Relaxed crystal structures

CaGe2O5 (Pbam), relaxed in HSE06:
{"group": "Pbam", "cell": {"a": 7.344, "b": 8.274, "c": 5.716}, "sites": [["Ca", "4g", 0.137, 0.334, 0], ["Ge", "4e", 0, 0, 0.2468], ["Ge", "4h", 0.1092, 0.6453, 0.5], ["O", "4f", 0, 0.5, 0.2926], ["O", "4g", 0.1558, 0.0551, 0], ["O", "4h", 0.1569, 0.0716, 0.5], ["O", "8i", 0.1045, 0.7927, 0.2613]]}

NiGe5As4 (I-4), relaxed in HSE06:
{"group": "I-4", "cell": {"a": 8.842, "c": 5.612}, "sites": [["Ni", "2a", 0, 0, 0], ["Ge", "2c", 0, 0.5, 0.25], ["Ge", "8g", 0.2006, 0.3973, 0.9895], ["As", "8g", 0.1831, 0.9054, 0.2386]]}

Cu2NiGeO4 (C2/m), relaxed in HSE06:
{"group": "C2/m", "cell": {"a": 11.482, "b": 2.948, "c": 5.199, "beta": 97.99}, "sites": [["Ni", "2a", 0, 0, 0], ["Ge", "2d", 0, 0.5, 0.5], ["Cu", "4i", 0.2525, 0, 0.7293], ["O", "4i", 0.5851, 0, 0.2224], ["O", "4i", 0.0887, 0, 0.6758]]}

Li2NiGeO4 (C2/m), relaxed in HSE06:
{"group": "C2/m", "cell": {"a": 9.699, "b": 2.883, "c": 5.065, "beta": 101.63}, "sites": [["Ni", "2a", 0, 0, 0], ["Ge", "2d", 0, 0.5, 0.5], ["Li", "4i", 0.2467, 0, 0.7641], ["O", "4i", 0.6129, 0, 0.8451], ["O", "4i", 0.1099, 0, 0.3908]]}

MoGeAs (C2/m), relaxed in HSE06:
{"group": "C2/m", "cell": {"a": 9.094, "b": 3.237, "c": 7.623, "beta": 117.8}, "sites": [["Mo", "4i", 0.1511, 0, 0.1834], ["As", "4i", 0.4084, 0, 0.1169], ["Ge", "4i", 0.1491, 0, 0.5354]]}

MoRuGe4 (Cm), relaxed in HSE06:
{"group": "Cm", "cell": {"a": 9.072, "b": 3.079, "c": 7.608, "beta": 116.02}, "sites": [["Mo", "2a", 0.151, 0, 0.185], ["Ru", "2a", 0.8509, 0, 0.7927], ["Ge", "2a", 0.392, 0, 0.0853], ["Ge", "2a", 0.6012, 0, 0.8755], ["Ge", "2a", 0.1595, 0, 0.5375], ["Ge", "2a", 0.8592, 0, 0.4433]]}

MoGeAs (Cm), relaxed in r2SCAN:
{"group": "Cm", "cell": {"a": 9.175, "b": 3.288, "c": 7.645, "beta": 118.69}, "sites": [["Mo", "2a", 0.153, 0, 0.195], ["Mo", "2a", 0.848, 0, 0.8096], ["Ge", "2a", 0.4036, 0, 0.1165], ["As", "2a", 0.5994, 0, 0.8991], ["As", "2a", 0.1556, 0, 0.5394], ["Ge", "2a", 0.8602, 0, 0.466]]}

MoGeAs (Cm), relaxed in HSE06:
{"group": "Cm", "cell": {"a": 9.149, "b": 3.254, "c": 7.595, "beta": 118.77}, "sites": [["Mo", "2a", 0.153, 0, 0.195], ["Mo", "2a", 0.8483, 0, 0.8103], ["Ge", "2a", 0.4048, 0, 0.1201], ["As", "2a", 0.5993, 0, 0.8974], ["As", "2a", 0.156, 0, 0.5403], ["Ge", "2a", 0.8613, 0, 0.4664]]}

Mo2Ge3Te (Cm), relaxed in HSE06:
{"group": "Cm", "cell": {"a": 9.373, "b": 3.319, "c": 7.762, "beta": 118.39}, "sites": [["Mo", "2a", 0.151, 0, 0.19], ["Mo", "2a", 0.8462, 0, 0.8082], ["Ge", "2a", 0.4085, 0, 0.1237], ["Te", "2a", 0.5932, 0, 0.8818], ["Ge", "2a", 0.1518, 0, 0.5285], ["Ge", "2a", 0.8509, 0, 0.4548]]}

MoGeAs (Pnma), relaxed in HSE06:
{"group": "Pnma", "cell": {"a": 6.705, "b": 3.341, "c": 8.464}, "sites": [["Mo", "4c", 0.2454, 0.25, 0.344], ["As", "4c", 0.0657, 0.25, 0.6419], ["Ge", "4c", 0.1251, 0.25, 0.0541]]}

MoGeAs (C2/m), relaxed in HSE06:
{"group": "C2/m", "cell": {"a": 9.155, "b": 3.243, "c": 15.205, "beta": 118.23}, "sites": [["Mo", "4i", 0.14, 0, 0.8414], ["Mo", "4i", 0.8355, 0, 0.6479], ["Ge", "4i", 0.3931, 0, 0.807], ["As", "4i", 0.5924, 0, 0.6979], ["Ge", "4i", 0.1516, 0, 0.0219], ["As", "4i", 0.1442, 0, 0.517]]}

MoReGe3As (Cm), relaxed in r2SCAN:
{"group": "Cm", "cell": {"a": 9.099, "b": 3.231, "c": 7.605, "beta": 117.8}, "sites": [["Re", "2a", 0.152, 0, 0.193], ["Mo", "2a", 0.8502, 0, 0.8186], ["Ge", "2a", 0.4058, 0, 0.1257], ["As", "2a", 0.5977, 0, 0.898], ["Ge", "2a", 0.1491, 0, 0.538], ["Ge", "2a", 0.8506, 0, 0.4636]]}

NbMoGeAs3 (Cm), relaxed in r2SCAN:
{"group": "Cm", "cell": {"a": 9.246, "b": 3.355, "c": 7.751, "beta": 118.68}, "sites": [["Nb", "2a", 0.154, 0, 0.193], ["Mo", "2a", 0.8469, 0, 0.8145], ["As", "2a", 0.4044, 0, 0.1092], ["As", "2a", 0.5912, 0, 0.8885], ["As", "2a", 0.1574, 0, 0.5442], ["Ge", "2a", 0.8644, 0, 0.4812]]}

WMoGe2As2 (Cm), relaxed in HSE06:
{"group": "Cm", "cell": {"a": 9.16, "b": 3.264, "c": 7.606, "beta": 118.97}, "sites": [["W", "2a", 0.153, 0, 0.194], ["Mo", "2a", 0.8479, 0, 0.8092], ["Ge", "2a", 0.4032, 0, 0.1165], ["As", "2a", 0.5982, 0, 0.8946], ["As", "2a", 0.1552, 0, 0.5385], ["Ge", "2a", 0.8623, 0, 0.4676]]}

Mo2GeSiAs2 (Cm), relaxed in r2SCAN:
{"group": "Cm", "cell": {"a": 9.06, "b": 3.258, "c": 7.619, "beta": 118.05}, "sites": [["Mo", "2a", 0.155, 0, 0.191], ["Mo", "2a", 0.8537, 0, 0.8082], ["Si", "2a", 0.4038, 0, 0.1045], ["As", "2a", 0.6077, 0, 0.9], ["As", "2a", 0.1609, 0, 0.5372], ["Ge", "2a", 0.8646, 0, 0.4599]]}

WAs2 (C2/m), no spin, relaxed in HSE06:
{"group": "C2/m", "cell": {"a": 9.018, "b": 3.306, "c": 7.726, "beta": 119.63}, "sites": [["W", "4i", 0.154, 0, 0.2028], ["As", "4i", 0.4039, 0, 0.1086], ["As", "4i", 0.1436, 0, 0.5296]]}
